Relaxed surfaces of Pd3Au3Al2Ga2Zn2 (P-3m1)

Miller indices refer to the conventional cell with roughly a = 4.4 Å, c = 10.8 Å. A slab's termination, or an adsorbate's site, needn't be the most stable one. Unless it was free, the lattice is the bulk crystal's, which may come from another functional.

A (0001) slab (4 Al, 6 Au, 4 Ga, 6 Pd and 4 Zn atoms), relaxed in r2SCAN with the first 10 atoms held:
24
Lattice="4.3984 0 0 0 7.6183 0 0 0 25.0868" pbc="T T F"
Au 0 2.539 10.911
Au 2.199 6.349 10.911
Al 2.199 1.27 11.516
Al 0 5.079 11.516
Pd 0 0 12.543
Pd 2.199 3.809 12.543
Al 0 2.539 13.571
Al 2.199 6.349 13.571
Au 2.199 1.27 14.175
Au 0 5.079 14.175
Au 0 0.006 7.522
Ga 2.199 6.24 7.936
Ga 0 2.559 8.098
Pd 0 5.017 8.851
Pd 2.199 1.306 8.956
Zn 2.199 3.839 9.653
Zn 0 7.594 10.012
Zn 2.199 3.834 15.075
Zn 0 7.588 15.434
Pd 0 2.503 16.131
Pd 2.199 6.41 16.236
Ga 2.199 1.251 16.989
Ga 0 5.188 17.151
Au 2.199 3.804 17.565

A (0001) slab (2 Al, 3 Au, 2 Ga, 3 Pd and 2 Zn atoms), relaxed in r2SCAN with the first 6 atoms held:
12
Lattice="4.3984 0 0 -2.1992 3.8092 0 0 0 24.0101" pbc="T T F"
Zn 0 0 9.864
Au 0 2.539 10.911
Al 2.199 1.27 11.516
Pd 0 0 12.543
Al 0 2.539 13.571
Au 2.199 1.27 14.175
Au 0 0 7.373
Ga 0 2.539 7.8
Pd 2.199 1.27 8.853
Zn 0 0 15.467
Pd 0 2.539 16.143
Ga 2.199 1.27 16.916

A (01-14) slab (10 Al, 15 Au, 10 Ga, 15 Pd and 10 Zn atoms), relaxed in r2SCAN:
60
Lattice="4.3984 0 0 0 18.68 0 0 0 23.4058" pbc="T T F"
Au 2.199 6.82 6.704
Al 0 8.192 6.847
Ga 0 16.86 7.043
Au 2.199 18.324 7.039
Ga 0 1.16 7.204
Zn 0 5.46 7.167
Pd 2.199 9.625 7.227
Al 0 11.076 7.235
Au 2.199 12.518 7.323
Zn 0 13.994 7.411
Pd 2.199 2.394 7.494
Pd 2.199 15.524 7.499
Ga 2.199 4.838 8.541
Au 0 3.38 9.031
Zn 2.199 7.619 9.227
Au 0 9.214 9.299
Al 2.199 10.869 9.402
Al 2.199 14.026 9.481
Zn 2.199 17.299 9.486
Au 0 15.73 9.618
Pd 0 12.205 9.708
Pd 0 0.134 9.79
Pd 0 6.283 9.786
Ga 2.199 1.792 9.855
Pd 2.199 9.216 11.312
Zn 0 1.874 11.64
Ga 0 4.55 11.564
Au 2.199 12.481 11.588
Al 0 13.988 11.617
Au 2.199 6.233 11.703
Pd 2.199 15.573 11.703
Ga 0 7.916 11.842
Zn 0 10.592 11.766
Al 0 17.158 11.789
Au 2.199 18.664 11.818
Pd 2.199 3.25 12.094
Pd 0 6.183 13.62
Ga 2.199 10.674 13.551
Pd 0 12.332 13.616
Pd 0 0.261 13.698
Au 0 15.416 13.787
Zn 2.199 13.847 13.919
Al 2.199 17.12 13.924
Al 2.199 1.597 14.004
Au 0 3.252 14.107
Zn 2.199 4.847 14.178
Au 0 9.086 14.374
Ga 2.199 7.628 14.865
Pd 2.199 10.072 15.912
Pd 2.199 15.622 15.907
Zn 0 17.152 15.994
Au 2.199 18.628 16.083
Al 0 1.39 16.171
Pd 2.199 2.841 16.179
Zn 0 7.006 16.239
Ga 0 11.306 16.202
Au 2.199 12.822 16.366
Ga 0 14.285 16.362
Al 0 4.274 16.559
Au 2.199 5.646 16.702

A (11-20) slab (10 Al, 15 Au, 10 Ga, 15 Pd and 10 Zn atoms), relaxed in r2SCAN:
60
Lattice="7.6183 0 0 0 10.8068 0 0 0 23.0769" pbc="T T F"
Ga 5.141 4.441 6.937
Ga 2.477 6.366 6.937
Au 0 5.403 7.049
Al 2.552 0.911 7.13
Au 5.071 1.736 7.09
Zn 0.009 2.705 7.116
Zn 7.61 8.101 7.116
Au 2.547 9.071 7.09
Al 5.066 9.896 7.13
Pd 2.667 3.538 7.239
Pd 4.951 7.269 7.239
Pd 0 0 7.276
Ga 1.276 4.48 9.195
Ga 6.342 6.327 9.195
Al 6.347 0.967 9.25
Au 1.313 1.726 9.342
Au 3.809 5.403 9.279
Au 6.306 9.081 9.342
Al 1.271 9.84 9.25
Zn 3.877 2.683 9.381
Zn 3.742 8.124 9.381
Pd 3.809 0 9.516
Pd 6.39 3.625 9.544
Pd 1.228 7.182 9.544
Pd 0 0 11.538
Al 2.565 1.077 11.538
Au 5.203 1.614 11.538
Zn 0.076 2.629 11.538
Pd 2.395 3.815 11.538
Ga 4.95 4.36 11.538
Au 0 5.403 11.538
Ga 2.668 6.447 11.538
Pd 5.223 6.992 11.538
Zn 7.543 8.178 11.538
Au 2.416 9.192 11.538
Al 5.053 9.73 11.538
Pd 6.39 3.625 13.533
Pd 1.228 7.182 13.533
Pd 3.809 0 13.561
Au 1.313 1.726 13.735
Zn 3.877 2.683 13.696
Zn 3.742 8.124 13.696
Au 6.306 9.081 13.735
Al 6.347 0.967 13.827
Au 3.809 5.403 13.798
Al 1.271 9.84 13.827
Ga 1.276 4.48 13.882
Ga 6.342 6.327 13.882
Pd 0 0 15.801
Pd 2.667 3.538 15.838
Pd 4.951 7.269 15.838
Al 2.552 0.911 15.946
Al 5.066 9.896 15.946
Au 5.071 1.736 15.987
Zn 0.009 2.705 15.961
Au 0 5.403 16.028
Zn 7.61 8.101 15.961
Au 2.547 9.071 15.987
Ga 5.141 4.441 16.139
Ga 2.477 6.366 16.139

A (01-13) slab (8 Al, 12 Au, 8 Ga, 12 Pd and 8 Zn atoms), relaxed in r2SCAN with the first 19 atoms held:
48
Lattice="4.3984 0 0 -2.1992 15.7281 0 0 0 24.6232" pbc="T T F"
Au 2.199 5.734 10.316
Zn 0 7.377 10.427
Pd 2.199 9.064 10.491
Ga 0 10.353 10.976
Au 2.199 12.015 11.066
Ga 0 13.678 11.156
Pd 2.199 14.967 11.641
Zn 2.199 0.926 11.704
Au 0 2.569 11.815
Al 2.199 3.907 12.249
Pd 0 5.535 12.375
Al 2.199 7.164 12.5
Au 0 8.502 12.934
Zn 2.199 10.144 13.045
Pd 0 11.831 13.108
Ga 2.199 13.121 13.593
Au 0 14.783 13.683
Ga 0 0.717 13.773
Pd 2.199 2.007 14.258
Pd 0.004 0.34 7.424
Al 2.203 1.647 7.444
Au 0.004 3.169 7.62
Zn 2.203 4.689 7.738
Pd 0.004 6.203 8.14
Ga 2.204 7.646 8.115
Au 0.003 9.199 8.407
Ga 2.201 10.832 8.405
Zn 2.203 13.702 8.71
Pd 0.001 12.086 9.041
Au 0.005 15.23 9.067
Al 0.001 1.1 9.68
Pd 2.199 2.763 9.847
Al 0.001 4.355 9.872
Zn 0.001 3.589 14.304
Au 2.2 5.211 14.46
Al 0 6.642 14.837
Pd 2.199 8.183 14.815
Al 0 9.987 15.257
Au 2.199 11.416 15.668
Pd 2.2 14.658 15.692
Zn -0.001 12.986 15.78
Ga 2.199 0.182 16.343
Au -0.002 1.806 16.372
Pd -0.002 4.803 16.578
Ga 2.196 3.37 16.689
Zn 2.196 6.354 16.993
Au -0.004 7.993 17.017
Al 2.196 9.321 17.167
